Relaxed structures: P-4m2 AlInP2(001) [zincblende (100)] on Amm2 BaTiO3(100)

2 cells of AlInP2(001) on 2 of BaTiO3(100), with [110] along [010]; the film is strained by +0.5% and +0.2% in the plane and −0.3% along its normal. The learned potential PET-MAD placed the film on the substrate, for up to three pairs of terminations. DFT then relaxed up to 6 Å on each side of the interface, with the rest of the substrate held and the rest of the film rigid, and the same atoms of each slab alone.

The interface (8 Al, 10 Ba, 8 In, 30 O, 16 P and 10 Ti atoms), relaxed in r2SCAN+rVV10:
82
Lattice="-4.0028 4.0134 0 -4.024 -4.0134 0 0 0 53.76" pbc="T T F"
O -5.97 -1.949 6.617
O -1.956 -1.949 6.617
Ba -8.022 -0.003 6.664
Ba -4.009 -0.003 6.664
O -3.953 -1.967 8.523
O -5.979 0.068 8.523
O -1.966 0.068 8.523
Ti -6.043 1.973 8.509
O -3.942 2.046 8.523
Ti -2.029 1.973 8.509
O -5.971 -1.951 10.551
O -1.958 -1.951 10.551
Ba -8.021 0.003 10.56
Ba -4.007 0.003 10.56
O -3.937 -1.958 12.521
Ti -2.053 -2.048 12.521
O -5.971 0.081 12.521
O -1.958 0.081 12.521
Ti -2.043 1.965 12.521
O -3.927 2.055 12.521
Ba -4.019 -4.008 14.507
O -5.97 -1.952 14.507
O -1.957 -1.952 14.507
Ba -4.008 0.005 14.507
O -3.937 -1.958 16.493
Ti -2.053 -2.048 16.493
O -5.971 0.081 16.493
O -1.958 0.081 16.493
Ti -2.043 1.965 16.493
O -3.927 2.055 16.493
Ba -4.019 -4.008 18.479
O -5.97 -1.952 18.479
O -1.957 -1.952 18.479
Ba -4.008 0.005 18.479
Ti -6.06 1.948 20.449
O -3.921 -1.956 20.457
O -5.964 0.093 20.46
O -1.953 0.095 20.464
Ti -2.06 1.952 20.459
O -3.919 2.062 20.468
O -5.965 -1.934 22.447
Ba -4.013 -3.973 22.498
O -1.967 -1.944 22.452
Ba -3.991 -0.045 22.482
O -3.967 2.072 24.313
O -5.952 0.127 24.424
O -1.982 0.149 24.425
Ti -5.893 1.898 24.367
Ti -2.115 1.915 24.376
O -3.935 -1.929 24.474
In -3.971 -1.734 26.57
P -5.626 2.197 27.14
P -2.292 2.201 27.139
Al -5.985 0.2 28.463
Al -1.944 0.195 28.46
P -3.976 -3.797 29.779
P -3.964 0.163 29.758
In -3.968 -1.811 31.329
In -3.958 2.19 31.296
P -5.974 -1.819 32.858
P -1.961 -1.819 32.858
Al -5.969 0.188 34.148
Al -1.956 0.188 34.148
P -3.973 -3.826 35.438
P -3.962 0.188 35.438
In -3.968 -1.819 36.982
In -3.957 2.195 36.982
P -5.974 -1.819 38.526
P -1.961 -1.819 38.526
Al -5.969 0.188 39.816
Al -1.956 0.188 39.816
P -3.973 -3.826 41.106
P -3.962 0.188 41.106
In -3.968 -1.819 42.651
In -3.957 2.195 42.651
P -5.993 -1.821 44.187
P -1.943 -1.818 44.189
Al -5.971 0.187 45.498
Al -1.956 0.188 45.502
P -3.971 -3.478 46.858
P -3.963 -0.16 46.854
In -3.962 2.194 47.147

The strained slab of P-4m2 AlInP2(001) [zincblende (100)] alone (8 Al, 8 In and 16 P atoms), relaxed in r2SCAN+rVV10:
32
Lattice="-4.0028 4.0134 0 -4.024 -4.0134 0 0 0 33.6" pbc="T T F"
In -3.963 -1.829 6.585
P -5.617 2.185 6.925
P -2.288 2.188 6.927
Al -5.964 0.18 8.284
Al -1.951 0.18 8.283
P -3.968 -3.82 9.592
P -3.957 0.164 9.592
In -3.964 -1.828 11.147
In -3.953 2.185 11.127
P -5.971 -1.832 12.681
P -1.957 -1.831 12.681
Al -5.965 0.175 13.971
Al -1.952 0.175 13.971
P -3.969 -3.838 15.261
P -3.958 0.175 15.261
In -3.964 -1.832 16.805
In -3.953 2.182 16.805
P -5.971 -1.832 18.349
P -1.957 -1.831 18.349
Al -5.965 0.175 19.639
Al -1.952 0.175 19.639
P -3.969 -3.838 20.929
P -3.958 0.175 20.929
In -3.964 -1.832 22.474
In -3.953 2.182 22.474
P -5.989 -1.833 24.01
P -1.94 -1.83 24.012
Al -5.967 0.174 25.321
Al -1.953 0.176 25.325
P -3.967 -3.491 26.681
P -3.959 -0.173 26.677
In -3.958 2.181 26.97

The interface (8 Al, 10 Ba, 8 In, 30 O, 16 P and 10 Ti atoms), relaxed in r2SCAN+rVV10:
82
Lattice="-4.0028 4.0134 0 -4.024 -4.0134 0 0 0 56" pbc="T T F"
O -3.867 -1.916 7.582
O -5.926 0.146 7.583
O -1.912 0.146 7.583
O -3.857 2.097 7.582
Ti -6.071 1.95 7.703
Ti -2.057 1.95 7.703
Ba -8.018 0.006 9.5
Ba -4.005 0.006 9.5
O -5.963 -1.945 9.582
O -5.952 2.068 9.582
Ti -2.073 -2.066 11.584
O -3.916 -1.949 11.568
O -5.96 0.1 11.569
O -1.947 0.1 11.569
Ti -2.062 1.947 11.584
O -3.906 2.064 11.568
Ba -4.019 -4.008 13.549
O -5.97 -1.952 13.549
O -1.957 -1.952 13.549
Ba -4.008 0.005 13.549
O -3.937 -1.958 15.535
Ti -2.053 -2.048 15.535
O -5.971 0.081 15.535
O -1.958 0.081 15.535
Ti -2.043 1.965 15.535
O -3.927 2.055 15.535
Ba -4.019 -4.008 17.521
O -5.97 -1.952 17.521
O -1.957 -1.952 17.521
Ba -4.008 0.005 17.521
O -3.937 -1.958 19.507
Ti -2.053 -2.048 19.507
O -5.971 0.081 19.507
O -1.958 0.081 19.507
Ti -2.043 1.965 19.507
O -3.927 2.055 19.507
O -5.965 -1.946 21.449
Ba -4.017 -4.005 21.485
O -1.962 -1.956 21.513
Ba -4.006 0.009 21.485
Ti -2.037 -2.026 23.449
O -3.918 -1.959 23.496
O -1.959 0.041 23.52
O -5.971 0.103 23.511
Ti -2.039 1.974 23.542
O -3.962 2.054 23.503
O -5.954 -1.928 25.324
Ba -4.007 -3.997 25.448
Ba -4.008 0.003 25.45
O -1.973 -1.964 25.594
In -5.982 2.029 27.757
P -3.659 2.022 28.448
P -4.3 -1.989 28.454
Al -7.99 0.016 29.802
Al -3.978 0.018 29.803
P -5.985 0.035 31.096
P -1.971 0 31.095
In -5.99 -1.989 32.626
In -5.98 2.025 32.649
P -3.984 -1.989 34.181
P -3.973 2.025 34.181
Al -7.992 0.018 35.471
Al -3.978 0.018 35.471
P -5.985 0.018 36.761
P -1.972 0.018 36.761
In -5.99 -1.989 38.306
In -5.98 2.025 38.306
P -3.984 -1.989 39.85
P -3.973 2.025 39.85
Al -7.992 0.018 41.14
Al -3.978 0.018 41.14
P -5.985 0.018 42.43
P -1.972 0.018 42.43
In -5.99 -1.989 43.974
In -5.98 2.025 43.974
P -4.002 -1.99 45.511
P -3.955 2.026 45.513
Al -7.992 0.018 46.825
Al -3.98 0.017 46.822
P -1.972 -0.33 48.177
P -5.983 0.365 48.182
In -5.995 -1.989 48.471
